Relaxed crystal structures

Ca3Mg7Pt4 (C2/m), relaxed in r2SCAN:
{"group": "C2/m", "cell": {"a": 16.298, "b": 4.309, "c": 10.359, "beta": 124.68}, "sites": [["Ca", "2a", 0, 0, 0], ["Ca", "4i", 0.3057, 0, 0.2904], ["Mg", "2c", 0, 0, 0.5], ["Mg", "4i", 0.1697, 0, 0.4257], ["Mg", "4i", 0.3152, 0, 0.9798], ["Mg", "4i", 0.4893, 0, 0.7178], ["Pt", "4i", 0.1081, 0, 0.8168], ["Pt", "4i", 0.3318, 0, 0.7307]]}

Sr2Mg12Pt7 (P-6), relaxed in r2SCAN:
{"group": "P-6", "cell": {"a": 10.786, "c": 4.169}, "sites": [["Sr", "1a", 0, 0, 0], ["Sr", "1d", "1/3", "2/3", 0.5], ["Mg", "3j", 0.1009, 0.3876, 0], ["Mg", "3j", 0.3903, 0.2116, 0], ["Mg", "3k", 0.0525, 0.7632, 0.5], ["Mg", "3k", 0.5445, 0.1183, 0.5], ["Pt", "1e", "2/3", "1/3", 0], ["Pt", "3j", 0.0709, 0.6189, 0], ["Pt", "3k", 0.2577, 0.0441, 0.5]]}

Sc3Mg3Pt2 (P-62m), relaxed in r2SCAN:
{"group": "P-62m", "cell": {"a": 7.488, "c": 3.365}, "sites": [["Sc", "3f", 0.4287, 0, 0], ["Mg", "3g", 0.7675, 0, 0.5], ["Pt", "2d", "1/3", "2/3", 0.5]]}

Sc3Mg3Pt2 (P4/mmm), relaxed in r2SCAN:
{"group": "P4/mmm", "cell": {"a": 3.325, "c": 14.771}, "sites": [["Sc", "1a", 0, 0, 0], ["Sc", "2g", 0, 0, 0.2144], ["Pt", "2h", 0.5, 0.5, 0.1115], ["Mg", "2h", 0.5, 0.5, 0.3658], ["Mg", "1b", 0, 0, 0.5]]}

Mg6Pt (Cmcm), relaxed in r2SCAN:
{"group": "Cmcm", "cell": {"a": 8.378, "b": 7.353, "c": 9.285}, "sites": [["Mg", "8e", 0.1736, 0, 0], ["Mg", "8f", 0, 0.3373, 0.0875], ["Mg", "8g", 0.1838, 0.7115, 0.25], ["Pt", "4c", 0, 0.0343, 0.25]]}

YMg2Pt (Cmcm), relaxed in r2SCAN:
{"group": "Cmcm", "cell": {"a": 4.189, "b": 10.077, "c": 8.26}, "sites": [["Y", "4c", 0, 0.0595, 0.25], ["Mg", "8f", 0, 0.3477, 0.0553], ["Pt", "4c", 0, 0.7645, 0.25]]}

CaMg2Pt (Cmcm), relaxed in r2SCAN:
{"group": "Cmcm", "cell": {"a": 4.258, "b": 10.55, "c": 8.072}, "sites": [["Ca", "4c", 0, 0.0564, 0.25], ["Mg", "8f", 0, 0.3404, 0.0591], ["Pt", "4c", 0, 0.7681, 0.25]]}

ScMg2Pt (Fm-3m), relaxed in r2SCAN:
{"group": "Fm-3m", "cell": {"a": 6.563}, "sites": [["Sc", "4a", 0, 0, 0], ["Pt", "4b", 0.5, 0.5, 0.5], ["Mg", "8c", 0.25, 0.25, 0.25]]}

Ca2Mg12Pt7 (P-6), relaxed in r2SCAN:
{"group": "P-6", "cell": {"a": 10.735, "c": 4.089}, "sites": [["Ca", "1a", 0, 0, 0], ["Ca", "1d", "1/3", "2/3", 0.5], ["Mg", "3j", 0.1005, 0.3873, 0], ["Mg", "3j", 0.3888, 0.2141, 0], ["Mg", "3k", 0.0543, 0.765, 0.5], ["Mg", "3k", 0.5402, 0.1156, 0.5], ["Pt", "1e", "2/3", "1/3", 0], ["Pt", "3j", 0.0771, 0.6199, 0], ["Pt", "3k", 0.2506, 0.0443, 0.5]]}
